Relaxed structures: Mg2EuAs2

Biaxial strain was applied to Mg2EuAs2 in the (0001) plane. Positive strain is tensile. Indices refer to the conventional cell of the ordered crystal (P-3m1). The atoms and the rest of the lattice relaxed, so that the only stress is the imposed one.

Mg2EuAs2 (P-3m1), spin-polarized, relaxed in PBEsol+D3(BJ)+U (VASP):
{"group": "P-3m1", "cell": {"a": 4.326, "c": 7.1}, "sites": [["As", "2d", "1/3", "2/3", 0.7472], ["Eu", "1a", 0, 0, 0], ["Mg", "2d", "1/3", "2/3", 0.3682]]}

Mg2EuAs2 (P-3m1), spin-polarized, relaxed in r2SCAN (our DFT code):
{"group": "P-3m1", "cell": {"a": 4.389, "c": 7.261}, "sites": [["As", "2d", "1/3", "2/3", 0.743], ["Eu", "1a", 0, 0, 0], ["Mg", "2d", "1/3", "2/3", 0.3687]]}

Mg2EuAs2 (P-3m1), -0.5% biaxial strain in the (0001) plane, spin-polarized, relaxed in PBEsol (our DFT code):
{"group": "P-3m1", "cell": {"a": 4.34, "c": 7.122}, "sites": [["As", "2d", "1/3", "2/3", 0.7497], ["Eu", "1a", 0, 0, 0], ["Mg", "2d", "1/3", "2/3", 0.3667]]}

Mg2EuAs2 (P-3m1), -0.5% biaxial strain in the (0001) plane, spin-polarized, relaxed in PBEsol+D3(BJ)+U (VASP):
{"group": "P-3m1", "cell": {"a": 4.304, "c": 7.123}, "sites": [["As", "2d", "1/3", "2/3", 0.747], ["Eu", "1a", 0, 0, 0], ["Mg", "2d", "1/3", "2/3", 0.3688]]}

Mg2EuAs2 (P-3m1), -0.5% biaxial strain in the (0001) plane, spin-polarized, relaxed in r2SCAN (our DFT code):
{"group": "P-3m1", "cell": {"a": 4.367, "c": 7.281}, "sites": [["As", "2d", "1/3", "2/3", 0.7429], ["Eu", "1a", 0, 0, 0], ["Mg", "2d", "1/3", "2/3", 0.3691]]}

Mg2EuAs2 (P-3m1), -0.5% biaxial strain in the (0001) plane, spin-polarized, relaxed in HSE06 (our DFT code):
{"group": "P-3m1", "cell": {"a": 4.383, "c": 7.354}, "sites": [["As", "2d", "1/3", "2/3", 0.7406], ["Eu", "1a", 0, 0, 0], ["Mg", "2d", "1/3", "2/3", 0.3704]]}

Mg2EuAs2 (P-3m1), -1% biaxial strain in the (0001) plane, spin-polarized, relaxed in PBEsol (our DFT code):
{"group": "P-3m1", "cell": {"a": 4.318, "c": 7.145}, "sites": [["As", "2d", "1/3", "2/3", 0.7496], ["Eu", "1a", 0, 0, 0], ["Mg", "2d", "1/3", "2/3", 0.3672]]}

Mg2EuAs2 (P-3m1), -1% biaxial strain in the (0001) plane, spin-polarized, relaxed in PBEsol+D3(BJ)+U (VASP):
{"group": "P-3m1", "cell": {"a": 4.283, "c": 7.147}, "sites": [["As", "2d", "1/3", "2/3", 0.7468], ["Eu", "1a", 0, 0, 0], ["Mg", "2d", "1/3", "2/3", 0.3695]]}

Mg2EuAs2 (P-3m1), -1% biaxial strain in the (0001) plane, spin-polarized, relaxed in r2SCAN (our DFT code):
{"group": "P-3m1", "cell": {"a": 4.345, "c": 7.302}, "sites": [["As", "2d", "1/3", "2/3", 0.7427], ["Eu", "1a", 0, 0, 0], ["Mg", "2d", "1/3", "2/3", 0.3695]]}

Mg2EuAs2 (P-3m1), -1% biaxial strain in the (0001) plane, spin-polarized, relaxed in HSE06 (our DFT code):
{"group": "P-3m1", "cell": {"a": 4.361, "c": 7.374}, "sites": [["As", "2d", "1/3", "2/3", 0.7404], ["Eu", "1a", 0, 0, 0], ["Mg", "2d", "1/3", "2/3", 0.3708]]}

Mg2EuAs2 (P-3m1), -1.5% biaxial strain in the (0001) plane, spin-polarized, relaxed in PBEsol (our DFT code):
{"group": "P-3m1", "cell": {"a": 4.296, "c": 7.169}, "sites": [["As", "2d", "1/3", "2/3", 0.7495], ["Eu", "1a", 0, 0, 0], ["Mg", "2d", "1/3", "2/3", 0.3678]]}

Mg2EuAs2 (P-3m1), -1.5% biaxial strain in the (0001) plane, spin-polarized, relaxed in PBEsol+D3(BJ)+U (VASP):
{"group": "P-3m1", "cell": {"a": 4.261, "c": 7.171}, "sites": [["As", "2d", "1/3", "2/3", 0.7466], ["Eu", "1a", 0, 0, 0], ["Mg", "2d", "1/3", "2/3", 0.3701]]}

Mg2EuAs2 (P-3m1), -1.5% biaxial strain in the (0001) plane, spin-polarized, relaxed in r2SCAN (our DFT code):
{"group": "P-3m1", "cell": {"a": 4.323, "c": 7.322}, "sites": [["As", "2d", "1/3", "2/3", 0.7426], ["Eu", "1a", 0, 0, 0], ["Mg", "2d", "1/3", "2/3", 0.3699]]}

Mg2EuAs2 (P-3m1), -1.5% biaxial strain in the (0001) plane, spin-polarized, relaxed in HSE06 (our DFT code):
{"group": "P-3m1", "cell": {"a": 4.339, "c": 7.395}, "sites": [["As", "2d", "1/3", "2/3", 0.7403], ["Eu", "1a", 0, 0, 0], ["Mg", "2d", "1/3", "2/3", 0.3713]]}

Mg2EuAs2 (P-3m1), -1.5% biaxial strain in the (0001) plane, other dimensions held, spin-polarized, relaxed in PBEsol (our DFT code):
{"group": "P-3m1", "cell": {"a": 4.296, "c": 7.098}, "sites": [["As", "2d", "1/3", "2/3", 0.7503], ["Eu", "1a", 0, 0, 0], ["Mg", "2d", "1/3", "2/3", 0.3672]]}

Mg2EuAs2 (P-3m1), -1.5% biaxial strain in the (0001) plane, other dimensions held, spin-polarized, relaxed in PBEsol+D3(BJ)+U (VASP):
{"group": "P-3m1", "cell": {"a": 4.261, "c": 7.101}, "sites": [["As", "2d", "1/3", "2/3", 0.7475], ["Eu", "1a", 0, 0, 0], ["Mg", "2d", "1/3", "2/3", 0.3694]]}

Mg2EuAs2 (P-3m1), -1.5% biaxial strain in the (0001) plane, other dimensions held, spin-polarized, relaxed in r2SCAN (our DFT code):
{"group": "P-3m1", "cell": {"a": 4.323, "c": 7.261}, "sites": [["As", "2d", "1/3", "2/3", 0.7434], ["Eu", "1a", 0, 0, 0], ["Mg", "2d", "1/3", "2/3", 0.3694]]}

Mg2EuAs2 (P-3m1), -1.5% biaxial strain in the (0001) plane, other dimensions held, spin-polarized, relaxed in HSE06 (our DFT code):
{"group": "P-3m1", "cell": {"a": 4.339, "c": 7.333}, "sites": [["As", "2d", "1/3", "2/3", 0.7411], ["Eu", "1a", 0, 0, 0], ["Mg", "2d", "1/3", "2/3", 0.3708]]}
